Relaxed surfaces of SnRh2In2 (P-3m1)

Miller indices refer to the conventional cell with roughly a = 4.5 Å, c = 5.5 Å. A slab's termination, or an adsorbate's site, needn't be the most stable one. Unless it was free, the lattice is the bulk crystal's, which may come from another functional.

A (0001) slab (4 In, 4 Rh and 2 Sn atoms), relaxed in RPBE:
10
Lattice="4.5411 0 0 -2.2705 3.9327 0 0 0 24.0646" pbc="T T F"
In 0 2.622 7.176
Rh 2.271 1.311 8.385
Sn 0 0 9.182
Rh 0 2.622 10.067
In 2.271 1.311 11.216
In 0 2.622 12.848
Rh 2.271 1.311 13.997
Sn 0 0 14.883
Rh 0 2.622 15.68
In 2.271 1.311 16.888

A (0001) slab with C added as an adsorbate (1 C, 12 In, 12 Rh and 6 Sn atoms), relaxed in RPBE with the first 18 atoms held:
31
Lattice="0 7.8654 0 -6.8116 3.9327 0 0 0 24.0646" pbc="T T F"
In -4.541 2.622 5.926
In 0 2.622 5.926
In -2.271 6.555 5.926
Rh -2.271 1.311 7.135
Rh -4.541 5.244 7.135
Rh 0 5.244 7.135
Sn 0 0 7.932
Sn -2.271 3.933 7.932
Sn -4.541 7.865 7.932
Rh -4.541 2.622 8.817
Rh 0 2.622 8.817
Rh -2.271 6.555 8.817
In -2.271 1.311 9.966
In -4.541 5.244 9.966
In 0 5.244 9.966
In -4.541 2.622 11.598
In 0 2.622 11.598
In -2.271 6.555 11.598
Rh -2.258 1.307 12.759
Rh -4.532 5.235 12.759
Rh -0.021 5.256 12.866
Sn -4.535 7.862 13.539
Sn -2.252 3.955 13.601
Sn -0.01 7.838 13.601
Rh -4.503 2.616 14.465
Rh -6.788 6.524 14.465
Rh -2.258 6.547 14.574
In -2.24 1.567 15.671
In -4.748 5.089 15.671
In -6.362 8.917 15.881
C -1.526 6.124 16.111

A (0001) slab with C added as an adsorbate (1 C, 12 In, 12 Rh and 6 Sn atoms), relaxed in RPBE with the first 18 atoms held:
31
Lattice="0 7.8654 0 -6.8116 3.9327 0 0 0 24.0646" pbc="T T F"
In -4.541 2.622 5.926
In 0 2.622 5.926
In -2.271 6.555 5.926
Rh -2.271 1.311 7.135
Rh -4.541 5.244 7.135
Rh 0 5.244 7.135
Sn 0 0 7.932
Sn -2.271 3.933 7.932
Sn -4.541 7.865 7.932
Rh -4.541 2.622 8.817
Rh 0 2.622 8.817
Rh -2.271 6.555 8.817
In -2.271 1.311 9.966
In -4.541 5.244 9.966
In 0 5.244 9.966
In -4.541 2.622 11.598
In 0 2.622 11.598
In -2.271 6.555 11.598
Rh 0 5.241 12.701
Rh -2.208 1.304 12.825
Rh -4.603 5.237 12.825
Sn -2.3 3.923 13.602
Sn -4.512 7.855 13.602
Sn 0 7.818 13.677
Rh 0 2.755 14.482
Rh -2.299 6.492 14.464
Rh -4.513 10.424 14.464
In 0 5.305 15.641
In -4.425 5.074 15.818
In -2.387 9.006 15.818
C 0 1.524 15.859

A (0001) slab with C added as an adsorbate (1 C, 12 In, 12 Rh and 6 Sn atoms), relaxed in RPBE with the first 18 atoms held:
31
Lattice="0 7.8654 0 -6.8116 3.9327 0 0 0 24.0646" pbc="T T F"
In -4.541 2.622 5.926
In 0 2.622 5.926
In -2.271 6.555 5.926
Rh -2.271 1.311 7.135
Rh -4.541 5.244 7.135
Rh 0 5.244 7.135
Sn 0 0 7.932
Sn -2.271 3.933 7.932
Sn -4.541 7.865 7.932
Rh -4.541 2.622 8.817
Rh 0 2.622 8.817
Rh -2.271 6.555 8.817
In -2.271 1.311 9.966
In -4.541 5.244 9.966
In 0 5.244 9.966
In -4.541 2.622 11.598
In 0 2.622 11.598
In -2.271 6.555 11.598
Rh -2.235 1.332 12.864
Rh 0 5.202 12.864
Rh -4.577 5.264 12.864
Sn -2.286 3.941 13.601
Sn 0 7.848 13.601
Sn -4.526 7.874 13.601
Rh 0 2.622 14.445
Rh -4.541 2.622 14.528
Rh -2.271 6.555 14.528
In -4.247 5.074 15.843
In 0 5.583 15.843
In -2.564 9.007 15.843
C 0 2.622 16.175

A (0001) slab (12 In, 12 Rh and 6 Sn atoms), relaxed in RPBE with the first 18 atoms held:
30
Lattice="0 7.8654 0 -6.8116 3.9327 0 0 0 24.0646" pbc="T T F"
In -4.541 2.622 5.926
In 0 2.622 5.926
In -2.271 6.555 5.926
Rh -2.271 1.311 7.135
Rh -4.541 5.244 7.135
Rh 0 5.244 7.135
Sn 0 0 7.932
Sn -2.271 3.933 7.932
Sn -4.541 7.865 7.932
Rh -4.541 2.622 8.817
Rh 0 2.622 8.817
Rh -2.271 6.555 8.817
In -2.271 1.311 9.966
In -4.541 5.244 9.966
In 0 5.244 9.966
In -4.541 2.622 11.598
In 0 2.622 11.598
In -2.271 6.555 11.598
Rh -2.27 1.31 12.752
Rh -4.538 5.245 12.752
Rh 0 5.244 12.752
Sn -6.809 3.934 13.633
Sn -2.268 3.933 13.632
Sn -4.54 7.867 13.632
Rh -4.54 2.624 14.433
Rh -6.809 6.554 14.433
Rh -2.269 6.556 14.437
In -2.269 1.313 15.64
In -4.535 5.247 15.641
In -6.809 9.177 15.64

A (0001) slab with CH3 added as an adsorbate (1 C, 3 H, 12 In, 12 Rh and 6 Sn atoms), relaxed in RPBE with the first 18 atoms held:
34
Lattice="0 7.8654 0 -6.8116 3.9327 0 0 0 24.0646" pbc="T T F"
In -4.541 2.622 5.926
In 0 2.622 5.926
In -2.271 6.555 5.926
Rh -2.271 1.311 7.135
Rh -4.541 5.244 7.135
Rh 0 5.244 7.135
Sn 0 0 7.932
Sn -2.271 3.933 7.932
Sn -4.541 7.865 7.932
Rh -4.541 2.622 8.817
Rh 0 2.622 8.817
Rh -2.271 6.555 8.817
In -2.271 1.311 9.966
In -4.541 5.244 9.966
In 0 5.244 9.966
In -4.541 2.622 11.598
In 0 2.622 11.598
In -2.271 6.555 11.598
Rh -2.27 1.313 12.747
Rh -4.543 5.243 12.747
Rh 0.001 5.243 12.903
Sn -2.264 3.938 13.659
Sn -4.547 7.869 13.659
Sn -0.001 7.857 13.66
Rh -4.519 2.634 14.391
Rh 0 2.597 14.391
Rh -2.293 6.567 14.387
In -2.271 1.315 15.632
In -4.544 5.244 15.632
In -6.809 9.173 15.739
C -0.009 5.251 17.945
H -0.909 4.733 18.297
H -0.011 6.29 18.295
H -5.922 8.666 18.306

A (0001) slab with CH3 added as an adsorbate (1 C, 3 H, 12 In, 12 Rh and 6 Sn atoms), relaxed in RPBE with the first 18 atoms held:
34
Lattice="0 7.8654 0 -6.8116 3.9327 0 0 0 24.0646" pbc="T T F"
In -4.541 2.622 5.926
In 0 2.622 5.926
In -2.271 6.555 5.926
Rh -2.271 1.311 7.135
Rh -4.541 5.244 7.135
Rh 0 5.244 7.135
Sn 0 0 7.932
Sn -2.271 3.933 7.932
Sn -4.541 7.865 7.932
Rh -4.541 2.622 8.817
Rh 0 2.622 8.817
Rh -2.271 6.555 8.817
In -2.271 1.311 9.966
In -4.541 5.244 9.966
In 0 5.244 9.966
In -4.541 2.622 11.598
In 0 2.622 11.598
In -2.271 6.555 11.598
Rh -4.534 5.219 12.722
Rh -0.018 5.262 12.722
Rh -2.281 9.17 12.841
Sn -4.568 7.85 13.38
Sn -0.031 0.101 13.71
Sn -2.199 3.855 13.71
Rh -4.569 2.669 14.445
Rh -2.244 6.507 14.445
Rh -6.637 6.655 14.635
In -4.402 5.224 15.576
In -6.759 9.306 15.576
In -2.949 8.785 15.841
C -0.365 2.411 16.749
H -0.442 1.332 16.964
H -1.339 2.884 16.964
H -6.465 6.754 17.483
